Relaxed structures from a DFT study of P on Si's site at the C core of the basal 30° Shockley partial in SiC (P63mc)

They can include metastable forms and reference structures, such as a clean host or a free molecule. Learned potentials proposed many of the starting structures, and made any amorphous part.

The defect in the dipole's cell (C448PSi447, net moment 1 μB), relaxed in r2SCAN:
896
Lattice="19.1785 -20.1684 -0.681 18.2296 20.1684 0.7312 0 0 12.3107" pbc="T T T"
Si 11.867 0.267 0.045
Si 20.818 -2.199 0.133
C 15.386 -0.331 0.081
C 17.269 -17.957 0.191
Si 20.832 -17.333 0.194
C 20.889 -15.443 0.249
C 20.897 -5.353 0.242
Si 19.106 -4.729 0.229
C 19.051 -2.834 0.158
C 24.431 -2.8 0.185
Si 15.491 -2.22 0.191
Si 26.208 -2.137 0.197
C 15.553 -15.434 0.287
Si 19.114 -14.811 0.261
C 19.143 -12.914 0.293
C 24.504 -12.928 0.317
Si 15.587 -12.289 0.327
Si 20.927 -12.29 0.294
C 15.593 -10.403 0.326
C 20.933 -10.398 0.304
Si 17.37 -9.773 0.303
Si 22.715 -9.763 0.324
C 17.362 -7.879 0.285
C 22.706 -7.861 0.317
Si 15.583 -7.262 0.299
Si 20.919 -7.245 0.284
C 15.562 -5.375 0.271
Si 13.783 -4.757 0.312
Si 24.473 -4.696 0.278
C 13.739 -2.862 0.274
Si 10.245 -2.316 0.339
C 13.807 -12.903 0.366
C 10.257 -10.389 0.428
C 26.289 -10.404 0.385
Si 12.038 -9.775 0.376
C 12.033 -7.89 0.356
Si 10.254 -7.285 0.417
Si 26.285 -7.212 0.392
C 10.249 -5.408 0.42
C 26.28 -5.3 0.359
Si 28.071 -9.769 0.451
C 28.067 -7.857 0.477
Si 8.478 -4.786 0.496
Si 29.895 -4.699 0.543
C 8.482 -2.9 0.533
C 31.673 -5.351 0.596
C 29.939 -2.802 0.603
Si 8.671 0.264 0.607
C 3.221 -2.845 0.663
Si 4.997 -2.222 0.65
Si 31.753 -2.191 0.69
C 5.089 -0.329 0.738
C 31.88 -0.298 0.837
Si 3.327 0.315 0.771
Si 35.421 0.322 0.837
Si 30.143 0.345 0.91
C 3.427 2.202 0.87
Si 7.044 2.791 0.936
C 8.847 2.118 0.988
C 30.202 2.243 1.026
Si 33.739 2.845 0.962
C 7.091 4.684 0.997
Si 5.301 5.337 0.966
Si 7.112 7.86 1.043
Si 28.48 2.971 1.143
Si 10.697 5.292 1.125
Si 32.019 5.373 1.071
C 10.691 7.207 1.125
C 28.49 4.828 1.164
Si 26.711 5.42 1.241
C 26.709 7.299 1.233
Si 12.473 7.852 1.207
Si 28.489 7.904 1.173
C 12.465 9.752 1.216
Si 24.927 10.399 1.228
C 24.929 12.282 1.224
Si 12.472 12.922 1.248
C 24.997 2.253 1.316
C 12.498 4.683 1.258
C 23.182 4.754 1.322
Si 16.077 5.349 1.327
Si 21.404 5.372 1.343
C 16.053 7.245 1.284
C 21.384 7.265 1.31
Si 17.828 7.876 1.304
Si 23.154 7.897 1.285
C 17.818 9.765 1.292
C 23.15 9.777 1.266
Si 14.248 10.389 1.262
Si 19.596 10.399 1.292
C 14.253 12.29 1.282
C 19.603 12.292 1.299
Si 17.827 12.915 1.308
Si 23.158 12.908 1.269
C 17.852 14.804 1.339
C 23.174 14.793 1.3
Si 16.08 15.438 1.338
Si 21.408 15.43 1.336
Si 25.073 0.353 1.437
C 14.34 2.19 1.421
C 19.705 2.216 1.427
Si 12.526 2.788 1.356
Si 17.917 2.837 1.426
Si 23.223 2.865 1.372
C 17.865 4.726 1.358
C 16.132 17.333 1.399
Si 17.921 17.965 1.416
C 23.341 -0.297 1.526
Si 19.805 0.321 1.533
C 18.003 19.858 1.494
C 18.056 -0.322 1.572
Si 14.451 0.299 1.598
C 19.932 -17.96 1.718
Si 18.167 -17.329 1.738
C 16.392 -2.846 1.73
C 21.729 -2.822 1.695
Si 18.15 -2.21 1.685
Si 23.501 -2.181 1.689
C 12.658 -0.353 1.689
C 18.216 -15.439 1.794
Si 16.448 -14.807 1.825
Si 21.793 -14.815 1.798
C 21.821 -12.916 1.831
Si 18.254 -12.291 1.837
C 18.261 -10.402 1.841
Si 20.04 -9.768 1.839
C 14.694 -7.88 1.847
C 20.031 -7.872 1.825
Si 18.248 -7.253 1.816
C 18.225 -5.364 1.78
C 23.581 -5.335 1.819
Si 16.442 -4.74 1.792
Si 21.782 -4.718 1.775
C 27.206 -2.721 1.816
Si 12.829 -2.235 1.806
C 16.473 -12.913 1.857
Si 12.926 -12.276 1.915
Si 23.608 -12.294 1.854
C 12.928 -10.397 1.907
C 23.611 -10.397 1.87
Si 14.704 -9.772 1.868
Si 25.394 -9.76 1.914
C 25.388 -7.848 1.92
Si 12.914 -7.267 1.883
Si 23.598 -7.231 1.861
C 12.893 -5.378 1.867
Si 11.114 -4.758 1.944
Si 27.191 -4.655 1.904
C 11.065 -2.828 1.949
Si 9.365 -9.774 1.975
C 9.363 -7.896 1.962
Si 7.589 -7.276 2.022
Si 28.965 -7.224 2.034
C 7.598 -5.398 2.045
C 28.975 -5.319 2.051
Si 5.836 -4.751 2.106
Si 7.66 -2.26 2.12
Si 29.052 -2.159 2.144
Si 32.581 -4.723 2.159
C 5.875 -2.856 2.163
C 32.632 -2.826 2.227
Si 2.348 -2.208 2.214
C 7.824 -0.369 2.19
Si 34.431 -2.2 2.266
C 2.427 -0.315 2.289
Si 0.67 0.321 2.313
Si 6.024 0.294 2.276
Si 27.635 0.55 2.347
C 34.522 -0.307 2.365
Si 32.763 0.33 2.402
C 6.125 2.176 2.44
Si 4.343 2.824 2.427
C 29.274 -0.293 2.455
C 32.845 2.219 2.496
C 4.395 4.714 2.488
Si 9.787 2.735 2.623
Si 31.093 2.861 2.567
C 9.791 4.647 2.629
C 31.125 4.751 2.616
Si 8.001 5.312 2.562
C 8.009 7.222 2.587
C 27.619 2.369 2.706
Si 29.371 5.418 2.695
C 29.377 7.296 2.705
Si 9.793 7.848 2.655
C 9.788 9.754 2.68
Si 11.569 10.392 2.746
Si 25.852 2.918 2.825
C 25.827 4.792 2.799
Si 13.396 5.33 2.8
Si 24.055 5.397 2.845
C 13.376 7.23 2.761
C 24.044 7.283 2.821
Si 15.155 7.866 2.811
Si 20.494 7.884 2.846
Si 25.818 7.903 2.778
C 15.144 9.758 2.807
C 20.486 9.771 2.83
C 25.816 9.779 2.759
Si 16.925 10.394 2.829
Si 22.262 10.402 2.81
C 11.569 12.299 2.772
C 16.932 12.29 2.842
C 22.268 12.291 2.811
Si 15.152 12.915 2.83
Si 20.494 12.915 2.839
C 11.608 2.135 2.893
C 22.355 2.23 2.93
Si 15.241 2.825 2.949
C 15.191 4.713 2.867
C 20.527 4.736 2.893
Si 18.746 5.361 2.89
C 18.721 7.255 2.85
C 15.178 14.807 2.862
C 20.517 14.801 2.869
Si 18.748 15.436 2.887
C 18.796 17.329 2.944
C 26.053 -0.247 2.99
Si 22.445 0.335 3.046
C 17.037 2.206 2.974
Si 20.576 2.848 2.952
C 15.402 -0.334 3.128
C 20.697 -0.311 3.092
Si 17.149 0.311 3.087
C 19.049 -2.834 3.238
Si 20.814 -2.199 3.213
C 17.27 -17.957 3.268
Si 20.834 -17.333 3.269
C 20.889 -15.443 3.327
Si 19.114 -14.811 3.338
C 15.563 -5.376 3.346
C 20.896 -5.353 3.321
Si 19.105 -4.729 3.308
C 13.742 -2.867 3.331
C 24.448 -2.787 3.262
Si 15.492 -2.223 3.257
Si 26.236 -2.118 3.281
Si 11.792 0.257 3.293
C 15.553 -15.434 3.364
C 13.808 -12.903 3.443
C 19.143 -12.914 3.371
C 24.501 -12.924 3.395
Si 15.587 -12.289 3.403
Si 20.927 -12.29 3.371
C 15.593 -10.403 3.401
C 20.933 -10.398 3.381
Si 17.37 -9.773 3.38
Si 22.714 -9.764 3.402
C 12.033 -7.891 3.434
C 17.362 -7.879 3.361
C 22.706 -7.862 3.396
Si 15.584 -7.262 3.376
Si 20.918 -7.245 3.362
C 26.282 -5.3 3.435
Si 13.784 -4.759 3.384
Si 24.479 -4.69 3.356
C 10.257 -10.388 3.506
C 26.288 -10.403 3.463
Si 12.038 -9.775 3.452
Si 28.071 -9.769 3.529
Si 10.254 -7.287 3.486
Si 26.285 -7.212 3.469
C 10.248 -5.414 3.492
C 28.067 -7.857 3.554
Si 8.476 -4.79 3.585
Si 29.893 -4.7 3.626
C 8.473 -2.915 3.648
Si 10.228 -2.314 3.598
C 31.672 -5.352 3.675
C 3.221 -2.845 3.736
C 29.935 -2.804 3.694
Si 4.997 -2.22 3.719
Si 31.748 -2.187 3.774
C 5.087 -0.326 3.79
Si 3.329 0.315 3.832
Si 8.593 0.268 3.846
C 31.86 -0.294 3.933
Si 35.424 0.322 3.914
C 3.428 2.202 3.945
Si 30.102 0.353 4.006
Si 7.031 2.806 4.019
Si 33.74 2.845 4.039
Si 5.298 5.342 4.043
C 8.811 2.14 4.083
C 30.204 2.241 4.11
C 7.082 4.696 4.076
Si 32.02 5.373 4.148
Si 7.111 7.861 4.121
C 10.217 -0.504 4.158
Si 28.475 2.928 4.229
C 28.486 4.803 4.245
Si 10.699 5.298 4.199
C 10.692 7.211 4.203
C 12.503 4.689 4.33
Si 26.713 5.415 4.319
C 26.71 7.296 4.31
Si 12.473 7.853 4.285
Si 28.488 7.906 4.251
C 12.465 9.753 4.294
C 23.15 9.778 4.343
Si 14.249 10.39 4.339
Si 24.927 10.4 4.305
C 24.93 12.284 4.3
Si 12.472 12.922 4.326
Si 23.158 12.909 4.345
C 24.997 2.262 4.39
Si 12.538 2.798 4.423
Si 23.224 2.866 4.447
C 17.864 4.725 4.436
C 23.182 4.755 4.399
Si 16.076 5.348 4.405
Si 21.405 5.373 4.42
C 16.052 7.244 4.362
C 21.384 7.265 4.387
Si 17.828 7.876 4.382
Si 23.154 7.897 4.362
C 17.818 9.765 4.37
Si 19.596 10.399 4.37
C 14.253 12.29 4.359
C 19.603 12.292 4.377
Si 17.827 12.915 4.386
C 17.853 14.804 4.417
C 23.174 14.793 4.374
Si 16.081 15.438 4.416
Si 21.409 15.431 4.411
Si 25.112 0.37 4.498
C 14.357 2.192 4.493
C 19.703 2.215 4.506
Si 17.915 2.836 4.504
C 16.134 17.332 4.477
Si 17.923 17.964 4.494
C 23.362 -0.288 4.587
Si 19.797 0.32 4.614
C 18.007 19.858 4.572
C 12.849 -0.367 4.746
C 18.04 -0.32 4.654
Si 14.538 0.299 4.659
C 19.934 -17.961 4.796
Si 18.168 -17.33 4.816
C 16.382 -2.842 4.81
C 21.733 -2.82 4.77
Si 18.143 -2.209 4.764
Si 23.506 -2.174 4.762
C 18.216 -15.44 4.872
Si 16.447 -14.807 4.903
Si 21.789 -14.811 4.877
C 16.472 -12.912 4.935
C 21.819 -12.913 4.909
Si 18.254 -12.291 4.915
Si 23.607 -12.294 4.932
C 18.26 -10.402 4.919
C 23.611 -10.396 4.948
Si 14.709 -9.778 4.945
Si 20.039 -9.769 4.917
C 14.706 -7.893 4.924
C 20.03 -7.872 4.903
Si 18.247 -7.253 4.894
Si 23.598 -7.231 4.937
C 12.928 -5.418 4.944
C 18.222 -5.364 4.858
C 23.582 -5.335 4.894
Si 16.437 -4.738 4.87
Si 21.784 -4.716 4.852
C 27.197 -2.731 4.897
Si 12.876 -2.261 4.88
Si 12.926 -12.275 4.992
C 12.929 -10.396 4.985
Si 25.394 -9.76 4.992
C 9.365 -7.889 5.04
C 25.388 -7.848 4.998
Si 12.931 -7.287 4.961
Si 11.155 -4.837 5.017
Si 27.188 -4.658 4.982
C 11.167 -3.007 5.02
Si 9.366 -9.771 5.053
Si 7.588 -7.277 5.102
Si 28.965 -7.226 5.112
C 7.59 -5.402 5.127
C 28.973 -5.322 5.13
Si 5.827 -4.756 5.183
Si 32.582 -4.724 5.236
C 5.844 -2.868 5.243
Si 7.6 -2.25 5.202
Si 29.022 -2.148 5.223
C 32.637 -2.829 5.303
Si 2.354 -2.208 5.292
Si 34.434 -2.201 5.342
C 7.617 -0.358 5.313
C 2.443 -0.314 5.369
C 34.528 -0.307 5.439
Si 0.676 0.319 5.392
Si 5.93 0.309 5.368
C 29.161 -0.263 5.516
Si 32.775 0.332 5.47
C 6.101 2.189 5.52
Si 4.332 2.835 5.505
C 32.848 2.22 5.573
Si 31.097 2.863 5.641
C 4.388 4.721 5.566
Si 8.003 5.313 5.636
Si 9.804 2.748 5.68
C 9.796 4.654 5.705
C 31.127 4.752 5.692
C 8.009 7.222 5.665
Si 9.793 7.847 5.734
C 27.59 2.373 5.779
Si 29.373 5.42 5.764
C 13.374 7.228 5.841
C 29.378 7.298 5.779
C 9.788 9.753 5.759
C 25.817 9.781 5.836
Si 11.569 10.392 5.823
C 11.569 12.299 5.85
C 10.249 -0.512 5.899
Si 25.837 2.929 5.9
C 15.189 4.713 5.948
C 25.821 4.799 5.878
Si 13.394 5.327 5.88
Si 24.051 5.401 5.923
C 18.722 7.255 5.928
C 24.042 7.285 5.899
Si 15.154 7.865 5.889
Si 20.494 7.884 5.924
Si 25.819 7.904 5.854
C 15.144 9.758 5.884
C 20.486 9.771 5.907
Si 16.925 10.394 5.906
Si 22.262 10.403 5.887
C 16.932 12.29 5.919
C 22.269 12.293 5.889
Si 15.152 12.914 5.908
Si 20.495 12.915 5.916
C 15.179 14.806 5.939
C 20.518 14.802 5.947
C 25.947 -0.285 6.046
C 11.639 2.154 5.951
C 22.359 2.23 6.007
Si 15.237 2.824 6.029
Si 20.579 2.847 6.029
C 20.528 4.736 5.971
Si 18.747 5.361 5.967
Si 18.749 15.436 5.965
C 18.799 17.331 6.023
Si 22.457 0.336 6.114
Si 27.59 0.554 6.142
C 17.035 2.206 6.056
C 15.394 -0.33 6.24
C 20.706 -0.311 6.165
Si 11.874 0.269 6.195
Si 17.146 0.312 6.185
C 17.269 -17.957 6.346
Si 20.831 -17.333 6.348
C 19.051 -2.834 6.313
C 24.431 -2.8 6.341
Si 15.493 -2.219 6.348
Si 20.818 -2.199 6.288
C 15.553 -15.434 6.442
C 20.888 -15.442 6.405
Si 19.113 -14.811 6.416
C 19.143 -12.914 6.449
Si 20.927 -12.29 6.449
C 17.362 -7.879 6.44
Si 20.919 -7.245 6.439
C 15.562 -5.375 6.427
C 20.897 -5.353 6.398
Si 19.106 -4.729 6.384
Si 24.473 -4.696 6.434
C 13.741 -2.862 6.431
Si 26.208 -2.137 6.352
C 13.807 -12.903 6.521
C 24.504 -12.928 6.472
Si 15.587 -12.289 6.482
C 15.593 -10.403 6.481
C 20.933 -10.398 6.459
C 26.289 -10.404 6.541
Si 12.038 -9.775 6.532
Si 17.37 -9.773 6.458
Si 22.715 -9.763 6.48
C 12.033 -7.891 6.512
C 22.706 -7.861 6.473
Si 15.583 -7.262 6.454
Si 26.285 -7.212 6.548
C 26.28 -5.3 6.514
Si 13.784 -4.757 6.466
Si 10.252 -2.315 6.49
C 10.257 -10.389 6.583
Si 28.071 -9.769 6.607
C 28.067 -7.857 6.632
Si 10.254 -7.286 6.573
C 10.249 -5.41 6.577
Si 8.479 -4.784 6.652
Si 29.895 -4.699 6.699
C 8.487 -2.898 6.696
Si 8.685 0.262 6.748
C 31.673 -5.351 6.752
C 3.222 -2.845 6.821
C 29.939 -2.802 6.759
Si 4.997 -2.221 6.804
Si 31.753 -2.191 6.845
C 5.085 -0.327 6.907
Si 3.325 0.316 6.932
C 31.88 -0.297 6.992
Si 35.42 0.322 6.992
C 3.424 2.203 7.025
Si 30.143 0.345 7.066
C 8.848 2.117 7.139
Si 7.043 2.79 7.084
Si 33.739 2.845 7.117
Si 5.3 5.337 7.119
C 30.202 2.243 7.181
C 7.09 4.684 7.151
Si 32.018 5.373 7.226
Si 7.112 7.86 7.198
Si 28.48 2.971 7.298
C 28.49 4.828 7.319
Si 10.694 5.291 7.28
C 10.69 7.206 7.285
Si 28.489 7.904 7.329
C 12.497 4.683 7.415
Si 26.711 5.42 7.397
C 16.053 7.245 7.439
C 26.709 7.299 7.388
Si 12.472 7.851 7.363
Si 23.154 7.897 7.44
C 12.464 9.752 7.372
C 17.818 9.765 7.448
C 23.15 9.777 7.421
Si 14.248 10.389 7.417
Si 19.596 10.399 7.447
Si 24.927 10.399 7.383
C 14.253 12.289 7.437
C 24.929 12.282 7.378
Si 12.472 12.922 7.403
Si 23.158 12.908 7.425
C 24.997 2.253 7.471
Si 12.525 2.789 7.502
Si 23.223 2.865 7.527
C 17.865 4.726 7.514
C 23.182 4.754 7.478
Si 16.078 5.349 7.483
Si 21.405 5.372 7.498
C 21.384 7.265 7.465
Si 17.828 7.876 7.46
C 19.603 12.292 7.454
Si 17.826 12.915 7.463
C 17.852 14.804 7.494
C 23.174 14.793 7.456
Si 16.08 15.438 7.493
Si 21.408 15.431 7.492
Si 25.073 0.353 7.592
C 14.339 2.19 7.576
C 19.705 2.216 7.583
Si 17.918 2.837 7.581
C 16.132 17.333 7.554
Si 17.921 17.965 7.571
C 18.003 19.858 7.649
C 18.058 -0.322 7.729
C 23.341 -0.297 7.681
Si 19.806 0.321 7.69
Si 18.151 -2.21 7.841
Si 23.501 -2.181 7.845
C 12.661 -0.351 7.845
Si 14.455 0.3 7.753
C 19.93 -17.96 7.874
Si 18.166 -17.328 7.894
C 18.216 -15.439 7.95
C 18.225 -5.365 7.935
Si 16.443 -4.74 7.947
Si 21.782 -4.718 7.931
C 16.393 -2.846 7.887
C 21.729 -2.822 7.85
Si 16.447 -14.806 7.981
Si 21.792 -14.814 7.953
C 16.473 -12.913 8.012
C 21.821 -12.916 7.987
Si 18.254 -12.291 7.992
Si 23.608 -12.296 8.009
C 18.261 -10.402 7.996
C 23.611 -10.398 8.026
Si 14.704 -9.772 8.023
Si 20.04 -9.768 7.995
C 14.695 -7.88 8.002
C 20.031 -7.872 7.98
Si 12.914 -7.267 8.038
Si 18.249 -7.253 7.972
Si 23.598 -7.231 8.017
C 12.894 -5.378 8.022
C 23.581 -5.335 7.975
C 27.206 -2.721 7.972
Si 12.832 -2.234 7.962
Si 12.926 -12.276 8.071
C 12.928 -10.397 8.063
Si 9.365 -9.775 8.13
Si 25.394 -9.761 8.07
C 9.362 -7.897 8.117
C 25.388 -7.849 8.076
Si 11.116 -4.76 8.098
Si 27.191 -4.655 8.059
C 11.067 -2.826 8.107
Si 7.589 -7.278 8.177
Si 28.965 -7.224 8.189
C 7.598 -5.4 8.2
C 28.975 -5.319 8.206
Si 5.838 -4.751 8.26
Si 32.581 -4.723 8.315
C 5.879 -2.85 8.32
Si 7.667 -2.27 8.281
Si 29.052 -2.159 8.299
C 32.632 -2.826 8.383
Si 2.345 -2.208 8.369
Si 34.431 -2.201 8.421
C 2.42 -0.314 8.446
C 7.856 -0.349 8.41
Si 6.01 0.303 8.439
C 34.521 -0.307 8.52
Si 0.665 0.321 8.469
Si 27.635 0.55 8.503
C 29.274 -0.293 8.61
Si 32.762 0.33 8.557
C 6.119 2.177 8.591
Si 4.335 2.826 8.58
C 4.394 4.714 8.643
C 32.845 2.219 8.651
Si 31.093 2.861 8.722
Si 8 5.308 8.714
C 8.009 7.218 8.743
Si 9.788 2.722 8.753
C 9.786 4.632 8.789
C 31.125 4.751 8.771
Si 9.793 7.848 8.812
C 9.787 9.753 8.836
C 27.619 2.369 8.861
Si 29.371 5.418 8.851
C 13.376 7.23 8.917
C 29.377 7.296 8.86
Si 25.818 7.903 8.933
C 25.816 9.779 8.914
Si 11.569 10.391 8.901
C 11.569 12.299 8.927
C 11.604 2.135 9.047
Si 25.852 2.918 8.981
C 15.191 4.713 9.023
C 20.527 4.736 9.049
C 25.827 4.792 8.954
Si 13.397 5.33 8.954
Si 18.746 5.361 9.045
Si 24.055 5.397 9.001
C 18.721 7.255 9.006
C 24.043 7.283 8.977
Si 15.155 7.866 8.967
Si 20.494 7.884 9.002
C 15.144 9.758 8.962
C 20.486 9.771 8.985
Si 16.925 10.394 8.984
Si 22.262 10.402 8.965
C 16.931 12.29 8.997
C 22.268 12.291 8.966
Si 15.152 12.915 8.985
Si 20.494 12.914 8.994
C 15.178 14.806 9.017
C 20.516 14.801 9.025
Si 18.747 15.436 9.042
C 26.053 -0.247 9.146
C 17.036 2.205 9.13
C 22.355 2.23 9.086
Si 15.24 2.825 9.104
Si 20.577 2.848 9.108
C 18.795 17.329 9.1
C 20.698 -0.311 9.248
Si 17.149 0.311 9.243
Si 22.446 0.335 9.202
C 15.4 -0.335 9.285
C 17.269 -17.957 9.424
Si 20.831 -17.333 9.425
C 19.049 -2.834 9.394
C 24.448 -2.787 9.417
Si 15.494 -2.223 9.412
Si 20.815 -2.199 9.368
Si 26.236 -2.117 9.436
Si 11.795 0.269 9.434
C 15.553 -15.434 9.519
C 20.888 -15.442 9.482
Si 19.113 -14.811 9.494
C 19.143 -12.914 9.526
Si 20.927 -12.29 9.527
C 20.933 -10.398 9.537
Si 17.37 -9.773 9.535
C 17.362 -7.879 9.516
Si 15.584 -7.262 9.531
Si 20.919 -7.245 9.518
C 15.563 -5.376 9.501
C 20.896 -5.354 9.477
Si 13.785 -4.759 9.539
Si 19.105 -4.729 9.463
Si 24.479 -4.69 9.511
C 13.743 -2.867 9.487
C 13.808 -12.903 9.599
C 24.504 -12.929 9.55
Si 15.587 -12.289 9.558
C 15.593 -10.403 9.556
C 26.289 -10.405 9.618
Si 12.038 -9.775 9.608
Si 22.714 -9.764 9.558
C 12.034 -7.891 9.589
C 22.706 -7.863 9.551
Si 10.254 -7.289 9.641
Si 26.285 -7.212 9.624
C 10.249 -5.414 9.647
C 26.282 -5.3 9.59
C 10.257 -10.388 9.661
Si 28.071 -9.769 9.684
C 28.067 -7.857 9.709
Si 8.477 -4.802 9.74
Si 10.225 -2.329 9.747
C 31.672 -5.352 9.83
Si 29.893 -4.7 9.781
C 8.476 -2.924 9.803
C 29.935 -2.804 9.849
C 3.22 -2.845 9.891
Si 4.993 -2.22 9.873
Si 31.748 -2.187 9.93
C 5.079 -0.325 9.946
Si 3.319 0.316 9.987
P 8.592 0.259 10.014
C 31.86 -0.294 10.088
Si 35.422 0.323 10.07
C 3.426 2.203 10.1
Si 30.102 0.353 10.161
C 8.797 2.072 10.215
Si 7.008 2.797 10.166
Si 33.739 2.846 10.194
C 7.09 4.682 10.23
Si 5.298 5.337 10.198
C 10.174 -0.489 10.33
C 30.204 2.241 10.265
Si 32.019 5.373 10.303
Si 7.112 7.859 10.276
Si 28.475 2.928 10.385
C 28.486 4.804 10.401
Si 10.698 5.293 10.353
C 10.691 7.206 10.358
Si 12.473 7.851 10.44
Si 28.488 7.906 10.407
C 12.465 9.751 10.449
C 24.997 2.262 10.545
C 12.502 4.687 10.484
Si 26.713 5.415 10.475
C 16.052 7.244 10.517
C 21.384 7.265 10.542
C 26.71 7.296 10.465
Si 17.828 7.876 10.538
Si 23.154 7.897 10.517
C 17.818 9.765 10.525
C 23.15 9.777 10.498
Si 14.248 10.389 10.495
Si 19.596 10.399 10.525
Si 24.927 10.399 10.46
C 14.253 12.289 10.514
C 19.603 12.292 10.532
C 24.929 12.283 10.455
Si 12.471 12.922 10.481
Si 17.826 12.915 10.541
Si 23.158 12.909 10.5
C 23.174 14.795 10.528
C 14.353 2.19 10.647
Si 12.538 2.8 10.579
Si 23.224 2.866 10.602
C 17.864 4.725 10.592
C 23.182 4.755 10.555
Si 16.076 5.348 10.561
Si 21.405 5.373 10.575
C 17.852 14.804 10.572
Si 16.08 15.437 10.571
Si 21.407 15.431 10.566
C 16.133 17.332 10.632
Si 17.921 17.965 10.649
C 23.362 -0.289 10.742
Si 25.113 0.37 10.653
C 19.702 2.215 10.662
Si 17.915 2.835 10.66
C 18.004 19.858 10.728
C 18.039 -0.32 10.809
Si 14.528 0.296 10.811
Si 19.796 0.32 10.769
C 21.733 -2.82 10.925
Si 18.144 -2.209 10.919
Si 23.506 -2.174 10.917
C 12.827 -0.37 10.894
C 19.933 -17.961 10.952
Si 18.167 -17.329 10.972
C 18.216 -15.44 11.027
Si 21.789 -14.811 11.032
Si 18.247 -7.253 11.05
C 18.222 -5.364 11.014
C 23.583 -5.335 11.049
Si 16.437 -4.738 11.026
Si 21.785 -4.716 11.007
C 16.382 -2.842 10.965
Si 12.876 -2.264 11.033
Si 16.447 -14.807 11.059
C 16.472 -12.912 11.09
C 21.82 -12.914 11.064
Si 12.926 -12.275 11.148
Si 18.254 -12.291 11.07
Si 23.608 -12.296 11.087
C 12.929 -10.395 11.14
C 18.26 -10.402 11.074
C 23.611 -10.398 11.103
Si 14.708 -9.777 11.101
Si 20.039 -9.769 11.072
Si 25.394 -9.76 11.147
C 14.705 -7.892 11.08
C 20.029 -7.872 11.058
Si 12.93 -7.286 11.116
Si 23.598 -7.231 11.092
C 12.926 -5.415 11.099
Si 27.188 -4.658 11.137
C 27.197 -2.731 11.053
Si 9.366 -9.771 11.209
C 9.365 -7.889 11.196
C 25.388 -7.848 11.153
Si 11.154 -4.835 11.172
C 11.163 -2.996 11.173
Si 7.588 -7.28 11.257
Si 28.965 -7.226 11.267
C 7.589 -5.404 11.281
C 28.973 -5.323 11.285
Si 5.826 -4.758 11.338
Si 7.601 -2.271 11.347
Si 32.582 -4.724 11.392
C 5.844 -2.865 11.396
Si 2.352 -2.208 11.447
Si 29.022 -2.148 11.378
C 7.638 -0.341 11.404
C 32.637 -2.829 11.458
Si 34.433 -2.201 11.497
C 2.439 -0.314 11.523
Si 0.674 0.32 11.547
Si 5.919 0.317 11.51
C 34.528 -0.307 11.595
Si 32.774 0.331 11.626
C 29.161 -0.262 11.671
C 6.101 2.188 11.675
C 32.848 2.221 11.729
Si 4.328 2.836 11.661
C 4.389 4.721 11.722
Si 31.097 2.863 11.796
C 31.127 4.752 11.848
Si 8.003 5.308 11.793
C 8.01 7.218 11.82
C 27.59 2.373 11.934
Si 9.819 2.737 11.859
C 9.794 4.642 11.855
Si 29.373 5.42 11.92
C 29.378 7.298 11.934
Si 9.793 7.847 11.888
C 9.788 9.753 11.913
C 25.821 4.799 12.033
Si 13.394 5.326 12.036
C 13.374 7.227 11.995
Si 15.154 7.865 12.044
Si 25.819 7.904 12.01
C 15.143 9.757 12.04
C 25.817 9.781 11.992
Si 11.569 10.391 11.979
Si 22.262 10.403 12.042
C 11.569 12.298 12.005
C 22.269 12.293 12.043
C 10.23 -0.504 12.054
C 11.642 2.151 12.108
Si 25.837 2.929 12.055
C 15.189 4.711 12.103
C 20.528 4.736 12.126
Si 18.747 5.361 12.122
Si 24.052 5.401 12.078
C 18.722 7.255 12.083
C 24.042 7.285 12.054
Si 20.494 7.884 12.079
C 20.486 9.771 12.063
Si 16.925 10.393 12.062
C 16.931 12.29 12.075
Si 15.152 12.914 12.063
Si 20.495 12.915 12.071
C 15.179 14.806 12.095
C 20.518 14.802 12.102
Si 18.749 15.436 12.12
C 25.947 -0.285 12.202
C 17.033 2.205 12.211
C 22.359 2.23 12.162
Si 15.235 2.823 12.184
Si 20.578 2.847 12.184
C 18.798 17.33 12.177
C 20.706 -0.311 12.32
Si 17.142 0.311 12.339
Si 22.457 0.336 12.269
Si 27.59 0.554 12.297
